Relaxed structures from a DFT study of the etch step (*O)3SiF + CH2F2(g) → (*O)2SiF2 + *OCH2F (CH2F2 breaking the Si-O back bond) on amorphous SiO2 with 4.1 OH per nm²

They can include metastable forms, forms that only their symmetry keeps from distorting, and reference structures, such as a clean host or a free molecule. Many lattices were held, and may come from another functional. Learned potentials proposed many of the starting structures, and made any amorphous part.

A slab (1 C, 3 F, 13 H, 59 O and 29 Si atoms), relaxed in r2SCAN+rVV10 with the first 34 atoms held:
105
Lattice="12.0481 0 0 -0.1842 12.0409 0 0 0 25" pbc="T T F"
H 6.495 8.504 6
H 1.397 2.37 6.221
H 5.891 4.253 6.189
H 11.44 11.547 6.235
O 0.269 11.591 6.618
O 0.771 2.226 6.933
O 8.161 3.645 7.092
H 10.633 4.226 7.212
Si 6.606 3.958 7.436
Si 6.571 8.685 7.449
Si 0.771 0.764 7.654
O 7.192 10.182 7.744
H 2.94 4.14 7.884
Si 9.444 3.98 8.027
O 5.941 2.668 8.148
O 7.549 7.546 8.092
O 5.076 8.57 8.086
O 2.237 0.405 8.21
O 6.488 5.182 8.481
O 9.145 0.083 8.704
O 11.695 0.874 8.784
O 9.067 5.368 8.81
O 3.884 10.753 8.875
O 9.703 2.679 8.951
Si 7.654 6.183 8.968
Si 7.948 10.878 9.001
Si 3.326 0.06 9.347
Si 10.2 1.178 9.301
Si 4.285 9.267 9.312
O 8.806 9.659 9.647
O 2.968 8.441 9.835
O 6.863 11.426 10.101
O 5.329 9.28 10.562
O 2.308 11.819 10.685
Si 2.941 4.27 9.35
O 2.971 5.867 9.488
Si 5.339 2.521 9.639
O 4.481 1.15 9.661
O 4.314 3.708 10.007
O 1.719 3.57 10.185
O 7.338 6.455 10.527
Si 2.863 7.02 10.588
O 6.583 2.681 10.66
O 10.263 1.037 10.906
Si 9.272 9.514 11.198
O 1.454 6.787 11.346
O 10.817 9.892 11.408
O 4.174 7.026 11.562
Si 1.285 3.248 11.731
O 8.998 8.033 11.75
Si 7.155 11.54 11.707
O 11.724 3.06 11.789
O 9.043 3.141 11.893
Si 4.989 8.402 11.915
Si 10.375 2.198 12.04
Si 7.525 2.552 11.971
Si 7.685 7.107 11.959
O 8.38 10.552 12.07
Si 2.058 0.264 12.159
O 7.756 0.974 12.166
O 2.045 1.895 12.253
O 0.368 11.774 12.335
H 5.423 4.55 12.496
O 6.435 8.007 12.498
O 1.7 4.526 12.664
Si 11.634 10.412 12.701
O 5.971 11.159 12.746
Si 1.221 6.086 12.798
O 4.016 9.238 12.888
O 7.977 6.007 13.085
O 0.588 9.22 13.108
O 6.782 3.187 13.256
C 5.572 3.871 13.343
O 11.746 6.163 13.343
O 2.817 11.605 13.279
O 10.407 1.501 13.491
H 4.736 3.171 13.457
O 2.064 7.056 13.81
O 10.628 10.876 13.898
Si 3.442 10.279 13.99
Si 1.303 8.412 14.337
H 8.034 9.858 14.414
Si 6.139 11.043 14.374
F 5.633 4.627 14.489
Si 10.71 0.322 14.561
Si 8.306 6.247 14.677
O 9.698 7.102 14.737
O 7.151 9.839 14.806
Si 11.234 6.621 14.85
O 2.377 9.472 14.918
O 4.666 10.738 14.942
O 6.87 0.393 14.994
O 0.067 0.577 15.318
O 0.129 7.88 15.317
H 6.995 7.975 15.277
H 8.002 4.12 15.396
O 8.653 4.83 15.377
O 7.133 7.03 15.443
O 9.466 0.29 15.597
H 0.226 1.415 15.759
O 11.401 5.4 15.894
H 10.574 4.913 16.037
Si 8.014 0.763 16.06
F 7.985 2.328 16.252
F 7.695 0.126 17.455

A slab (1 C, 3 F, 13 H, 59 O and 29 Si atoms), relaxed in r2SCAN+rVV10 with the first 34 atoms held:
105
Lattice="12.0481 0 0 -0.1842 12.0409 0 0 0 25" pbc="T T F"
H 6.495 8.504 6
H 1.397 2.37 6.221
H 5.891 4.253 6.189
H 11.44 11.547 6.235
O 0.269 11.591 6.618
O 0.771 2.226 6.933
O 8.161 3.645 7.092
H 10.633 4.226 7.212
Si 6.606 3.958 7.436
Si 6.571 8.685 7.449
Si 0.771 0.764 7.654
O 7.192 10.182 7.744
H 2.94 4.14 7.884
Si 9.444 3.98 8.027
O 5.941 2.668 8.148
O 7.549 7.546 8.092
O 5.076 8.57 8.086
O 2.237 0.405 8.21
O 6.488 5.182 8.481
O 9.145 0.083 8.704
O 11.695 0.874 8.784
O 9.067 5.368 8.81
O 3.884 10.753 8.875
O 9.703 2.679 8.951
Si 7.654 6.183 8.968
Si 7.948 10.878 9.001
Si 3.326 0.06 9.347
Si 10.2 1.178 9.301
Si 4.285 9.267 9.312
O 8.806 9.659 9.647
O 2.968 8.441 9.835
O 6.863 11.426 10.101
O 5.329 9.28 10.562
O 2.308 11.819 10.685
Si 3.013 4.293 9.329
O 3.005 5.89 9.46
O 4.471 1.166 9.658
Si 5.363 2.516 9.667
O 4.387 3.753 9.995
O 1.809 3.58 10.147
O 7.302 6.415 10.534
Si 2.834 7.021 10.568
O 6.528 2.629 10.809
O 10.334 1.082 10.903
Si 9.204 9.467 11.214
O 1.385 6.794 11.262
O 11.73 3.268 11.538
O 10.693 9.977 11.496
O 4.121 7.025 11.578
Si 1.298 3.306 11.665
O 8.994 7.949 11.703
Si 7.102 11.463 11.717
O 9.047 3.169 11.754
Si 10.459 2.35 11.914
Si 4.945 8.407 11.907
Si 7.617 2.432 11.995
Si 7.646 7.087 11.958
Si 2.002 0.28 12.141
O 7.922 0.853 12.088
O 8.185 10.349 12.091
O 1.952 1.916 12.217
O 0.325 11.785 12.351
O 6.382 7.977 12.498
O 1.694 4.584 12.622
Si 1.149 6.127 12.73
O 5.863 11.252 12.736
Si 11.421 10.576 12.812
O 3.951 9.247 12.854
H 5.309 4.823 12.99
O 7.914 6.032 13.152
O 11.695 6.15 13.334
O 2.751 11.618 13.269
O 10.72 1.826 13.405
O 0.236 9.325 13.365
O 7.156 2.814 13.511
O 1.96 7.168 13.698
C 4.725 4.81 13.913
H 3.852 5.463 13.9
O 10.361 11.237 13.859
Si 3.357 10.277 13.962
F 4.346 3.544 14.194
Si 1.162 8.447 14.37
Si 5.969 11.244 14.395
Si 10.329 0.686 14.489
Si 8.273 6.43 14.701
O 9.711 7.162 14.738
Si 7.392 1.839 14.803
O 6.241 0.738 14.883
O 8.812 1.091 14.912
F 5.547 5.237 14.946
Si 11.206 6.565 14.86
O 2.287 9.478 14.889
O 4.562 10.679 14.94
H 7.252 9.457 14.992
O 7.225 10.428 14.955
O 7.231 7.544 15.287
H 6.314 7.256 15.351
O 0.155 7.736 15.42
O 8.449 5.105 15.611
O 11.313 0.734 15.767
H 7.731 4.48 15.773
O 11.26 5.283 15.837
H 10.382 4.923 16.038
F 7.223 2.786 16.066
H 11.35 1.53 16.302

A slab (1 C, 3 F, 13 H, 59 O and 29 Si atoms), relaxed in r2SCAN+rVV10 with the first 34 atoms held:
105
Lattice="12.0481 0 0 -0.1842 12.0409 0 0 0 25" pbc="T T F"
H 6.495 8.504 6
H 1.397 2.37 6.221
H 5.891 4.253 6.189
H 11.44 11.547 6.235
O 0.269 11.591 6.618
O 0.771 2.226 6.933
O 8.161 3.645 7.092
H 10.633 4.226 7.212
Si 6.606 3.958 7.436
Si 6.571 8.685 7.449
Si 0.771 0.764 7.654
O 7.192 10.182 7.744
H 2.94 4.14 7.884
Si 9.444 3.98 8.027
O 5.941 2.668 8.148
O 7.549 7.546 8.092
O 5.076 8.57 8.086
O 2.237 0.405 8.21
O 6.488 5.182 8.481
O 9.145 0.083 8.704
O 11.695 0.874 8.784
O 9.067 5.368 8.81
O 3.884 10.753 8.875
O 9.703 2.679 8.951
Si 7.654 6.183 8.968
Si 7.948 10.878 9.001
Si 3.326 0.06 9.347
Si 10.2 1.178 9.301
Si 4.285 9.267 9.312
O 8.806 9.659 9.647
O 2.968 8.441 9.835
O 6.863 11.426 10.101
O 5.329 9.28 10.562
O 2.308 11.819 10.685
Si 3.012 4.292 9.328
O 3.004 5.888 9.461
O 4.471 1.165 9.659
Si 5.362 2.516 9.666
O 4.385 3.751 9.994
O 1.807 3.573 10.14
O 7.303 6.417 10.533
Si 2.834 7.021 10.569
O 6.524 2.624 10.811
O 10.333 1.086 10.903
Si 9.203 9.467 11.214
O 1.388 6.789 11.267
O 11.728 3.271 11.533
O 10.692 9.978 11.5
O 4.121 7.027 11.579
Si 1.296 3.306 11.658
O 8.994 7.949 11.703
Si 7.104 11.464 11.717
O 9.042 3.171 11.764
Si 10.457 2.355 11.913
Si 4.948 8.407 11.908
Si 7.612 2.432 11.998
Si 7.646 7.085 11.959
Si 2.002 0.279 12.141
O 7.924 0.853 12.089
O 8.186 10.35 12.091
O 1.953 1.916 12.218
O 0.326 11.783 12.353
O 6.384 7.979 12.498
O 1.706 4.577 12.614
Si 1.162 6.121 12.738
O 5.865 11.256 12.738
Si 11.422 10.573 12.816
O 3.954 9.251 12.853
O 7.921 6.031 13.151
O 11.71 6.135 13.345
O 2.755 11.623 13.27
O 10.728 1.831 13.402
O 0.236 9.321 13.369
O 7.138 2.801 13.517
H 4.167 5.536 13.546
O 1.97 7.172 13.695
H 4.692 3.817 13.922
O 10.367 11.239 13.867
Si 3.357 10.278 13.962
C 4.414 4.799 14.312
Si 1.167 8.443 14.371
Si 5.973 11.236 14.396
Si 10.346 0.692 14.489
Si 8.28 6.427 14.699
O 9.72 7.154 14.74
Si 7.406 1.828 14.808
O 6.251 0.729 14.892
O 8.826 1.089 14.913
Si 11.216 6.556 14.867
O 2.286 9.482 14.888
O 4.561 10.683 14.94
F 5.497 5.286 15.031
H 7.251 9.444 14.993
O 7.226 10.415 14.953
F 3.385 4.673 15.177
O 7.236 7.537 15.287
H 6.322 7.241 15.362
O 0.161 7.732 15.422
O 8.449 5.099 15.608
O 11.339 0.757 15.759
H 7.723 4.488 15.783
O 11.264 5.277 15.849
F 7.224 2.777 16.068
H 10.386 4.925 16.057
H 11.457 1.591 16.219

A slab (1 C, 3 F, 13 H, 59 O and 29 Si atoms), relaxed in r2SCAN+rVV10 with the first 34 atoms held:
105
Lattice="12.0481 0 0 -0.1842 12.0409 0 0 0 25" pbc="T T F"
H 6.495 8.504 6
H 1.397 2.37 6.221
H 5.891 4.253 6.189
H 11.44 11.547 6.235
O 0.269 11.591 6.618
O 0.771 2.226 6.933
O 8.161 3.645 7.092
H 10.633 4.226 7.212
Si 6.606 3.958 7.436
Si 6.571 8.685 7.449
Si 0.771 0.764 7.654
O 7.192 10.182 7.744
H 2.94 4.14 7.884
Si 9.444 3.98 8.027
O 5.941 2.668 8.148
O 7.549 7.546 8.092
O 5.076 8.57 8.086
O 2.237 0.405 8.21
O 6.488 5.182 8.481
O 9.145 0.083 8.704
O 11.695 0.874 8.784
O 9.067 5.368 8.81
O 3.884 10.753 8.875
O 9.703 2.679 8.951
Si 7.654 6.183 8.968
Si 7.948 10.878 9.001
Si 3.326 0.06 9.347
Si 10.2 1.178 9.301
Si 4.285 9.267 9.312
O 8.806 9.659 9.647
O 2.968 8.441 9.835
O 6.863 11.426 10.101
O 5.329 9.28 10.562
O 2.308 11.819 10.685
Si 3.015 4.294 9.33
O 3.007 5.891 9.459
O 4.474 1.164 9.661
Si 5.366 2.517 9.671
O 4.389 3.752 9.991
O 1.813 3.58 10.153
O 7.309 6.422 10.53
Si 2.842 7.019 10.572
O 6.526 2.621 10.821
O 10.339 1.087 10.903
Si 9.197 9.465 11.215
O 1.398 6.788 11.272
O 11.733 3.266 11.542
O 10.684 9.986 11.495
O 4.13 7.025 11.577
Si 1.302 3.306 11.67
O 8.992 7.954 11.712
Si 7.104 11.482 11.704
O 9.047 3.175 11.768
Si 10.458 2.356 11.914
Si 4.955 8.402 11.909
Si 7.618 2.434 12.009
Si 7.648 7.075 11.964
Si 2.007 0.277 12.144
O 7.95 0.855 12.066
O 8.18 10.358 12.107
O 1.956 1.913 12.223
O 0.325 11.787 12.362
O 6.399 7.993 12.493
O 1.694 4.576 12.635
Si 1.154 6.122 12.741
O 5.854 11.301 12.715
Si 11.436 10.562 12.804
O 3.963 9.249 12.855
O 7.917 6.02 13.146
O 11.694 6.16 13.325
O 0.255 9.314 13.345
O 2.754 11.609 13.272
O 10.724 1.819 13.402
O 7.17 2.764 13.54
O 1.966 7.159 13.711
O 10.368 11.205 13.875
Si 3.354 10.262 13.966
H 4.92 6.341 14.196
H 3.698 4.995 14.441
Si 1.163 8.432 14.372
H 7.987 10.325 14.378
Si 5.946 11.245 14.365
Si 10.353 0.683 14.478
Si 8.237 6.406 14.716
O 9.683 7.154 14.723
Si 7.422 1.796 14.828
Si 11.182 6.566 14.85
O 7.14 10.245 14.838
O 6.249 0.708 14.926
O 8.8 0.951 14.867
C 4.509 5.588 14.87
O 2.276 9.48 14.893
O 4.565 10.673 14.94
F 5.525 4.725 15.212
H 7.05 8.29 15.181
O 7.089 7.337 15.351
O 0.124 7.753 15.408
O 8.453 5.058 15.582
O 11.332 0.914 15.737
O 11.268 5.293 15.828
H 7.691 4.54 15.864
H 10.417 4.87 16.017
F 4.076 6.192 16.001
F 7.337 2.693 16.122
H 11.34 0.293 16.468

A slab (1 C, 3 F, 13 H, 59 O and 29 Si atoms), relaxed in r2SCAN+rVV10 with the first 34 atoms held:
105
Lattice="12.0481 0 0 -0.1842 12.0409 0 0 0 25" pbc="T T F"
H 6.495 8.504 6
H 1.397 2.37 6.221
H 5.891 4.253 6.189
H 11.44 11.547 6.235
O 0.269 11.591 6.618
O 0.771 2.226 6.933
O 8.161 3.645 7.092
H 10.633 4.226 7.212
Si 6.606 3.958 7.436
Si 6.571 8.685 7.449
Si 0.771 0.764 7.654
O 7.192 10.182 7.744
H 2.94 4.14 7.884
Si 9.444 3.98 8.027
O 5.941 2.668 8.148
O 7.549 7.546 8.092
O 5.076 8.57 8.086
O 2.237 0.405 8.21
O 6.488 5.182 8.481
O 9.145 0.083 8.704
O 11.695 0.874 8.784
O 9.067 5.368 8.81
O 3.884 10.753 8.875
O 9.703 2.679 8.951
Si 7.654 6.183 8.968
Si 7.948 10.878 9.001
Si 3.326 0.06 9.347
Si 10.2 1.178 9.301
Si 4.285 9.267 9.312
O 8.806 9.659 9.647
O 2.968 8.441 9.835
O 6.863 11.426 10.101
O 5.329 9.28 10.562
O 2.308 11.819 10.685
Si 3.014 4.294 9.329
O 3 5.89 9.463
O 4.472 1.165 9.66
Si 5.364 2.517 9.67
O 4.39 3.755 9.989
O 1.814 3.571 10.146
O 7.308 6.421 10.531
Si 2.839 7.021 10.574
O 6.522 2.618 10.822
O 10.338 1.089 10.903
Si 9.197 9.466 11.215
O 1.398 6.792 11.282
O 11.733 3.273 11.532
O 10.683 9.985 11.503
O 4.13 7.026 11.577
Si 1.303 3.307 11.665
O 8.993 7.953 11.71
Si 7.105 11.483 11.704
O 9.042 3.181 11.753
Si 10.456 2.367 11.903
Si 4.956 8.402 11.909
Si 7.617 2.437 12.006
Si 7.648 7.076 11.963
Si 2.005 0.277 12.144
O 7.948 0.857 12.073
O 8.18 10.359 12.105
O 1.949 1.911 12.222
O 0.324 11.785 12.365
O 6.399 7.992 12.492
O 1.701 4.574 12.625
O 5.854 11.301 12.714
Si 1.166 6.117 12.751
Si 11.429 10.566 12.814
O 3.965 9.249 12.857
O 7.919 6.025 13.149
O 11.706 6.144 13.342
O 2.753 11.609 13.271
O 10.713 1.839 13.396
O 0.24 9.318 13.366
O 7.177 2.775 13.538
O 1.968 7.169 13.713
H 4.403 5.707 13.842
O 10.358 11.221 13.871
Si 3.355 10.265 13.966
Si 1.159 8.436 14.38
Si 5.951 11.249 14.364
Si 10.364 0.693 14.477
H 8.015 10.368 14.453
Si 8.234 6.425 14.713
O 9.687 7.159 14.724
Si 7.429 1.809 14.827
O 7.14 10.248 14.846
O 6.265 0.712 14.921
O 8.821 0.991 14.894
C 4.438 5.55 14.924
Si 11.183 6.561 14.856
O 2.282 9.476 14.895
O 4.569 10.677 14.938
F 5.507 4.732 15.205
H 7.062 8.321 15.157
F 3.312 4.895 15.315
O 7.09 7.368 15.341
O 0.133 7.738 15.419
H 4.547 6.468 15.504
O 8.436 5.086 15.6
O 11.365 0.769 15.737
H 7.677 4.545 15.847
O 11.219 5.279 15.834
H 10.333 4.94 16.039
H 11.564 1.622 16.131
F 7.322 2.716 16.116

A slab (1 C, 3 F, 13 H, 59 O and 29 Si atoms), relaxed in r2SCAN+rVV10 with the first 34 atoms held:
105
Lattice="12.0481 0 0 -0.1842 12.0409 0 0 0 25" pbc="T T F"
H 6.495 8.504 6
H 1.397 2.37 6.221
H 5.891 4.253 6.189
H 11.44 11.547 6.235
O 0.269 11.591 6.618
O 0.771 2.226 6.933
O 8.161 3.645 7.092
H 10.633 4.226 7.212
Si 6.606 3.958 7.436
Si 6.571 8.685 7.449
Si 0.771 0.764 7.654
O 7.192 10.182 7.744
H 2.94 4.14 7.884
Si 9.444 3.98 8.027
O 5.941 2.668 8.148
O 7.549 7.546 8.092
O 5.076 8.57 8.086
O 2.237 0.405 8.21
O 6.488 5.182 8.481
O 9.145 0.083 8.704
O 11.695 0.874 8.784
O 9.067 5.368 8.81
O 3.884 10.753 8.875
O 9.703 2.679 8.951
Si 7.654 6.183 8.968
Si 7.948 10.878 9.001
Si 3.326 0.06 9.347
Si 10.2 1.178 9.301
Si 4.285 9.267 9.312
O 8.806 9.659 9.647
O 2.968 8.441 9.835
O 6.863 11.426 10.101
O 5.329 9.28 10.562
O 2.308 11.819 10.685
Si 2.957 4.272 9.351
O 2.983 5.868 9.496
Si 5.347 2.515 9.643
O 4.482 1.148 9.661
O 4.328 3.706 10.006
O 1.728 3.572 10.178
O 7.334 6.433 10.536
Si 2.867 7.023 10.594
O 6.6 2.643 10.663
O 10.269 1.053 10.906
Si 9.254 9.49 11.201
O 1.453 6.788 11.346
O 10.798 9.876 11.417
O 4.169 7.041 11.576
Si 1.275 3.259 11.717
O 9.005 7.995 11.725
Si 7.146 11.512 11.71
O 11.707 3.104 11.763
O 9.029 3.15 11.912
Si 4.987 8.415 11.922
Si 10.378 2.22 12.03
Si 7.537 2.504 11.971
Si 7.673 7.104 11.964
Si 2.036 0.265 12.146
O 8.336 10.495 12.074
O 7.819 0.933 12.158
O 1.99 1.891 12.25
O 0.352 11.756 12.315
O 6.441 8.035 12.491
O 1.694 4.525 12.662
Si 11.631 10.39 12.696
O 5.918 11.239 12.737
Si 1.227 6.084 12.797
O 4.02 9.258 12.896
O 0.583 9.199 13.116
O 7.95 6.056 13.153
O 6.733 3.057 13.265
O 2.775 11.607 13.277
O 11.757 6.159 13.36
O 10.463 1.516 13.48
O 2.077 7.05 13.809
O 10.657 10.873 13.908
Si 3.422 10.293 13.987
F 4.379 2.444 14.17
Si 1.313 8.399 14.342
Si 6.012 11.373 14.379
Si 10.731 0.323 14.534
Si 5.921 2.397 14.479
Si 8.273 6.456 14.714
O 9.73 7.176 14.731
O 6.369 0.894 14.804
Si 11.237 6.626 14.857
O 2.376 9.469 14.923
O 4.61 10.816 14.942
O 7.194 10.476 15.008
H 7.164 8.376 15.168
H 8.05 10.925 15.157
O 0.163 7.854 15.344
O 12.029 0.67 15.436
H 0.375 1.544 15.368
O 7.156 7.424 15.35
O 9.413 0.154 15.513
O 8.448 5.105 15.593
H 7.714 4.499 15.743
F 6.155 3.299 15.755
O 11.326 5.389 15.894
F 8.828 2.282 16.025
H 10.47 4.974 16.074
C 9.103 1.023 16.546
H 8.202 0.663 17.045
H 9.948 1.143 17.232

A slab (1 C, 3 F, 13 H, 59 O and 29 Si atoms), relaxed in r2SCAN+rVV10 with the first 34 atoms held:
105
Lattice="12.0481 0 0 -0.1842 12.0409 0 0 0 25" pbc="T T F"
H 6.495 8.504 6
H 1.397 2.37 6.221
H 5.891 4.253 6.189
H 11.44 11.547 6.235
O 0.269 11.591 6.618
O 0.771 2.226 6.933
O 8.161 3.645 7.092
H 10.633 4.226 7.212
Si 6.606 3.958 7.436
Si 6.571 8.685 7.449
Si 0.771 0.764 7.654
O 7.192 10.182 7.744
H 2.94 4.14 7.884
Si 9.444 3.98 8.027
O 5.941 2.668 8.148
O 7.549 7.546 8.092
O 5.076 8.57 8.086
O 2.237 0.405 8.21
O 6.488 5.182 8.481
O 9.145 0.083 8.704
O 11.695 0.874 8.784
O 9.067 5.368 8.81
O 3.884 10.753 8.875
O 9.703 2.679 8.951
Si 7.654 6.183 8.968
Si 7.948 10.878 9.001
Si 3.326 0.06 9.347
Si 10.2 1.178 9.301
Si 4.285 9.267 9.312
O 8.806 9.659 9.647
O 2.968 8.441 9.835
O 6.863 11.426 10.101
O 5.329 9.28 10.562
O 2.308 11.819 10.685
Si 2.957 4.273 9.349
O 2.983 5.87 9.493
Si 5.343 2.515 9.64
O 4.483 1.148 9.66
O 4.328 3.707 10.005
O 1.728 3.572 10.172
O 7.333 6.437 10.534
Si 2.867 7.022 10.592
O 6.601 2.644 10.655
O 10.267 1.06 10.907
Si 9.253 9.493 11.202
O 1.452 6.79 11.346
O 10.794 9.879 11.425
O 4.17 7.039 11.573
O 11.71 3.119 11.746
Si 1.281 3.259 11.713
O 9.004 7.999 11.73
Si 7.146 11.515 11.71
O 9.025 3.159 11.906
Si 4.989 8.412 11.921
Si 10.383 2.237 12.023
Si 7.535 2.51 11.961
Si 7.676 7.103 11.963
Si 2.035 0.264 12.15
O 8.334 10.499 12.073
O 7.811 0.94 12.164
O 1.992 1.888 12.236
O 0.351 11.751 12.314
O 6.44 8.025 12.499
O 1.71 4.525 12.653
Si 11.617 10.398 12.709
O 5.921 11.236 12.739
Si 1.234 6.079 12.795
O 4.022 9.252 12.898
O 7.964 6.04 13.135
O 0.556 9.201 13.14
O 6.723 3.071 13.25
O 2.785 11.603 13.272
O 11.766 6.136 13.367
O 10.459 1.554 13.48
O 2.077 7.053 13.805
O 10.634 10.905 13.909
Si 3.425 10.29 13.987
F 4.333 2.487 14.113
Si 1.307 8.397 14.349
Si 5.866 2.42 14.438
Si 6.011 11.39 14.377
Si 10.794 0.363 14.526
Si 8.285 6.376 14.708
O 6.319 0.924 14.779
O 9.74 7.087 14.768
Si 11.265 6.584 14.874
O 2.378 9.464 14.921
O 4.622 10.803 14.941
O 7.226 10.554 15.024
H 7.156 8.267 15.212
H 8.054 11.023 15.224
O 0.164 0.613 15.258
H 8.717 2.234 15.329
O 7.161 7.315 15.381
O 0.166 7.834 15.352
O 8.413 4.979 15.531
O 9.517 0.349 15.58
F 6.108 3.3 15.733
H 0.265 1.406 15.793
H 7.599 4.551 15.818
O 11.416 5.355 15.913
C 9.052 1.546 16.112
H 10.606 4.874 16.123
H 8.276 1.331 16.847
F 10.097 2.195 16.767

A slab (1 C, 3 F, 13 H, 59 O and 29 Si atoms), relaxed in r2SCAN+rVV10 with the first 34 atoms held:
105
Lattice="12.0481 0 0 -0.1842 12.0409 0 0 0 25" pbc="T T F"
H 6.495 8.504 6
H 1.397 2.37 6.221
H 5.891 4.253 6.189
H 11.44 11.547 6.236
O 0.269 11.59 6.618
O 0.771 2.226 6.933
O 8.161 3.645 7.092
H 10.634 4.226 7.212
Si 6.606 3.958 7.436
Si 6.571 8.685 7.449
Si 0.771 0.764 7.654
O 7.192 10.182 7.744
H 2.94 4.14 7.884
Si 9.444 3.98 8.027
O 5.941 2.668 8.148
O 7.549 7.546 8.092
O 5.076 8.57 8.086
O 2.237 0.405 8.21
O 6.488 5.182 8.481
O 9.145 0.083 8.704
O 11.695 0.874 8.784
O 9.067 5.368 8.81
O 3.884 10.753 8.875
O 9.703 2.679 8.951
Si 7.654 6.183 8.968
Si 7.948 10.878 9
Si 3.326 0.06 9.346
Si 10.2 1.178 9.301
Si 4.285 9.267 9.312
O 8.806 9.659 9.647
O 2.968 8.441 9.835
O 6.863 11.426 10.101
O 5.329 9.28 10.562
O 2.308 11.819 10.685
Si 2.937 4.27 9.352
O 2.964 5.868 9.493
Si 5.339 2.52 9.643
O 4.485 1.148 9.655
O 4.308 3.704 10.008
O 1.706 3.582 10.187
O 7.341 6.468 10.522
Si 2.859 7.022 10.592
O 6.592 2.694 10.657
O 10.255 1.039 10.906
Si 9.283 9.524 11.193
O 1.45 6.796 11.355
O 10.835 9.884 11.382
O 4.168 7.028 11.567
Si 1.272 3.254 11.732
Si 7.159 11.537 11.708
O 11.71 3.067 11.794
O 8.998 8.05 11.757
O 9.043 3.134 11.929
Si 4.99 8.402 11.915
Si 7.525 2.553 11.972
Si 7.691 7.114 11.952
Si 10.376 2.187 12.051
O 8.41 10.578 12.062
Si 2.062 0.278 12.156
O 7.732 0.975 12.174
O 2.024 1.902 12.243
O 0.369 11.781 12.326
O 6.432 7.993 12.504
H 4.983 4.017 12.687
O 1.682 4.534 12.668
Si 11.655 10.404 12.672
Si 1.211 6.092 12.805
O 5.995 11.111 12.75
O 4.017 9.236 12.894
F 4.884 2.056 13.11
O 8.014 6.003 13.057
O 0.63 9.222 13.065
O 6.807 3.25 13.261
O 2.809 11.609 13.278
C 5.428 3.31 13.397
O 11.737 6.186 13.358
O 10.419 1.465 13.493
O 2.06 7.054 13.825
O 10.656 10.837 13.888
Si 3.447 10.292 13.983
Si 1.313 8.429 14.319
H 5.183 3.549 14.433
Si 6.151 11.004 14.377
H 8.015 9.769 14.479
Si 10.738 0.289 14.551
Si 8.355 6.183 14.646
O 9.695 7.107 14.767
O 7.115 9.766 14.829
Si 11.245 6.659 14.867
O 2.377 9.491 14.919
O 4.667 10.742 14.942
O 6.918 0.339 14.999
H 8.206 3.976 15.142
O 0.066 0.709 15.289
O 8.763 4.75 15.275
H 6.924 7.786 15.29
O 0.119 7.946 15.301
O 7.122 6.849 15.439
O 9.509 0.193 15.606
O 11.473 5.486 15.95
H 10.734 4.866 16.021
H 0.363 0.208 16.052
Si 8.067 0.711 16.055
F 8.061 2.283 16.192
F 7.738 0.124 17.471
